Tetragonal LiAl5S4Se4 from first principles

This crystal was modelled from CuIn5S4Se4 (P-42m; itself a constructed crystal) by replacing Cu by Li, then replacing In by Al.

Structure relaxed by HSE06 in the program VASP. Also run on that structure: MS2 (GPAW). Relaxed separately: r2SCAN (VASP) and the machine-learned potential PET-OMAD-S.

Computing times, on virtual CPUs of a shared Intel Xeon server
Method | k-points | One run
HSE06 (VASP) | 3×3×1 | not given
r2SCAN (VASP) | 5×5×2 | not given
MS2 (GPAW) | 5×5×2 | 4.1 min on 2 CPUs
SCAN+rVV10 (VASP) | 5×5×2 | not given
PBEsol0 (VASP) | 3×3×1 | not given
PET-OMAD-S | n/a | under 1 s on 1 CPU
One run is the wall time to compute the 14-atom cell from scratch, at fixed geometry with those k-points, plus any analysis of its bands, orbitals and charges, which differs between methods. Semilocal runs correct the energies, forces and stresses of HSE06 (VASP) for a coarse k-mesh, and a single run's time leaves them out.

The formation energy's elemental references include the S8 molecule. The HSE06 k-mesh is coarse, which can put its gap about 0.1 eV off.

The crystal is tetragonal (P-42m). Its primitive cell in fractional coordinates:
a, b, c = 5.298, 5.298, 11.358 Å; α, β, γ = 90°, 90°, 90°
S 0.2518 0.2518 0.863
S 0.2518 0.7482 0.137
S 0.7482 0.7482 0.863
S 0.7482 0.2518 0.137
Li 0 0 0
Se 0.2357 0.2357 0.3817
Se 0.2357 0.7643 0.6183
Se 0.7643 0.7643 0.3817
Se 0.7643 0.2357 0.6183
Al 0.5 0.5 0.5
Al 0 0.5 0.2446
Al 0.5 0 0.7554
Al 0 0.5 0.7554
Al 0.5 0 0.2446

Li has 4 S at 2.45 Å.

Property | Method and value
Band gap (eV) | HSE06 gives 3.52, r2SCAN gives 2.95, MS2 gives 2.91
Formation energy (eV/atom) | HSE06 gives −1.133, r2SCAN gives −1.182, PET-OMAD-S gives −0.979
Volume per atom (Å³) | HSE06 gives 22.77, r2SCAN gives 22.69, PET-OMAD-S gives 22.22
Bulk modulus (GPa) | PET-OMAD-S gives 38
Harmonic-mean electron mass (m_e) | r2SCAN gives 0.468
Harmonic-mean hole mass (m_e) | r2SCAN gives 1.43

In HSE06 the gap is indirect.

At 0 K, PET-OMAD-S finds no imaginary vibration in a supercell of 56 atoms.